Relaxed crystal structures

Cu2RuO5 (I4mm), relaxed in r2SCAN+U+rVV10:
{"group": "I4mm", "cell": {"a": 5.404, "c": 8.739}, "sites": [["Cu", "4b", 0, 0.5, 0], ["Ru", "2a", 0, 0, 0.1062], ["O", "2a", 0, 0, 0.2953], ["O", "8c", 0.2268, 0.2268, 0.0205]]}

CuPdSi2O6 (Pmma), relaxed in r2SCAN+U+rVV10:
{"group": "Pmma", "cell": {"a": 7.842, "b": 5.755, "c": 5.197}, "sites": [["Cu", "2c", 0, 0, 0.5], ["Pd", "2d", 0, 0.5, 0.5], ["Si", "4k", 0.25, 0.2478, 0.0978], ["O", "2e", 0.25, 0, 0.9334], ["O", "2f", 0.25, 0.5, 0.9483], ["O", "8l", 0.0778, 0.24, 0.273]]}

TlCu2VO5 (P4mm), relaxed in r2SCAN+U+rVV10:
{"group": "P4mm", "cell": {"a": 5.394, "c": 4.461}, "sites": [["Cu", "2c", 0.5, 0, 0], ["V", "1a", 0, 0, 0.1661], ["O", "1a", 0, 0, 0.5263], ["O", "4d", 0.2357, 0.2357, 0.0494], ["Tl", "1b", 0.5, 0.5, 0.4624]]}

Cu3PdSi4O12 (Pmma), relaxed in r2SCAN+U+rVV10:
{"group": "Pmma", "cell": {"a": 8.436, "b": 11.421, "c": 4.789}, "sites": [["Cu", "2c", 0, 0, 0.5], ["Cu", "4h", 0, 0.2455, 0.5], ["Pd", "2d", 0, 0.5, 0.5], ["Si", "4k", 0.25, 0.124, 0.0902], ["Si", "4k", 0.25, 0.3729, 0.0912], ["O", "2e", 0.25, 0, 0.9072], ["O", "4k", 0.25, 0.2484, 0.9086], ["O", "2f", 0.25, 0.5, 0.9289], ["O", "8l", 0.0917, 0.1231, 0.2811], ["O", "8l", 0.0896, 0.3678, 0.2767]]}

CuGeSiO5 (P21/m), relaxed in r2SCAN+U+rVV10:
{"group": "P2_1/m", "cell": {"a": 7.495, "b": 5.752, "c": 4.737, "beta": 112.39}, "sites": [["Cu", "2a", 0, 0, 0], ["Si", "2e", 0.2725, 0.25, 0.722], ["Ge", "2e", 0.3012, 0.75, 0.7221], ["O", "2e", 0.0801, 0.25, 0.7991], ["O", "2e", 0.1474, 0.75, 0.917], ["O", "2e", 0.4553, 0.25, 0.0413], ["O", "4f", 0.2741, 0.0163, 0.5228]]}

CuGe2O5 (P21/m), relaxed in r2SCAN+U+rVV10:
{"group": "P2_1/m", "cell": {"a": 7.553, "b": 5.901, "c": 4.768, "beta": 111.64}, "sites": [["Cu", "2a", 0, 0, 0], ["Ge", "2e", 0.2771, 0.25, 0.7102], ["Ge", "2e", 0.2934, 0.75, 0.7073], ["O", "2e", 0.0772, 0.25, 0.8081], ["O", "2e", 0.1291, 0.75, 0.8821], ["O", "2e", 0.4692, 0.25, 0.0493], ["O", "4f", 0.2745, 0.0037, 0.4982]]}

CuAlO(AsO4) (P21/m), relaxed in r2SCAN+U+rVV10:
{"group": "P2_1/m", "cell": {"a": 7.438, "b": 5.87, "c": 4.816, "beta": 112.27}, "sites": [["Cu", "2a", 0, 0, 0], ["As", "2e", 0.2791, 0.25, 0.7096], ["Al", "2e", 0.2886, 0.75, 0.7128], ["O", "2e", 0.0767, 0.25, 0.7901], ["O", "2e", 0.1235, 0.75, 0.8852], ["O", "2e", 0.4678, 0.25, 0.0352], ["O", "4f", 0.2768, 0.0114, 0.5122]]}

CuGeSiO5 (P21/c), relaxed in r2SCAN+U+rVV10:
{"group": "P2_1/c", "cell": {"a": 7.268, "b": 10.101, "c": 5.473, "beta": 97.96}, "sites": [["Cu", "4e", -0.0154, 0.1356, 0.0991], ["Ge", "4e", 0.3771, 0.1703, 0.5818], ["Si", "4e", 0.2095, 0.6018, 0.9369], ["O", "4e", 0.0751, 0.6974, 0.0707], ["O", "4e", 0.095, 0.5327, 0.6981], ["O", "4e", 0.2858, 0.2202, 0.282], ["O", "4e", 0.3021, 0.0111, 0.6338], ["O", "4e", 0.3848, 0.6862, 0.8568]]}

CuGeSiO5 (Pnma), relaxed in r2SCAN+U+rVV10:
{"group": "Pbnm", "cell": {"a": 7.658, "b": 8.652, "c": 5.769}, "sites": [["Cu", "4a", 0, 0, 0], ["Si", "4c", 0.1679, 0.3644, 0.75], ["Ge", "4c", 0.1319, 0.3658, 0.25], ["O", "4c", 0.3719, 0.4077, 0.75], ["O", "4c", 0.3277, 0.4657, 0.25], ["O", "4c", 0.0586, 0.5242, 0.75], ["O", "8d", 0.1216, 0.264, 0.5164]]}

CuGeSiO5 (Pnnm), relaxed in r2SCAN+U+rVV10:
{"group": "Pnnm", "cell": {"a": 8.04, "b": 7.996, "c": 5.685}, "sites": [["Ge", "4e", 0, 0, 0.2404], ["Cu", "4g", 0.3738, 0.1356, 0.5], ["Si", "4g", 0.2325, 0.2499, 0], ["O", "4g", 0.4104, 0.3724, 0.5], ["O", "4g", 0.4182, 0.3604, 0], ["O", "4g", 0.1078, 0.402, 0], ["O", "8h", 0.2013, 0.134, 0.2333]]}

CuSi2O5 (P21/c), relaxed in r2SCAN+U+rVV10:
{"group": "P2_1/c", "cell": {"a": 7.332, "b": 9.887, "c": 5.286, "beta": 92.24}, "sites": [["Cu", "4e", -0.0301, 0.1352, 0.095], ["Si", "4e", 0.3782, 0.1706, 0.6615], ["Si", "4e", 0.2209, 0.5904, 0.9245], ["O", "4e", 0.0953, 0.6984, 0.0695], ["O", "4e", 0.1088, 0.5214, 0.6915], ["O", "4e", 0.3085, 0.2635, 0.4218], ["O", "4e", 0.2888, 0.0224, 0.6335], ["O", "4e", 0.4031, 0.6634, 0.8227]]}

CuSi2O5 (Pnma), relaxed in r2SCAN+U+rVV10:
{"group": "Pbnm", "cell": {"a": 7.619, "b": 8.635, "c": 5.648}, "sites": [["Cu", "4a", 0, 0, 0], ["Si", "4c", 0.1513, 0.3677, 0.75], ["Si", "4c", 0.1467, 0.3682, 0.25], ["O", "4c", 0.3471, 0.4351, 0.75], ["O", "4c", 0.339, 0.4437, 0.25], ["O", "4c", 0.0071, 0.5039, 0.75], ["O", "8d", 0.1243, 0.2705, 0.5004]]}
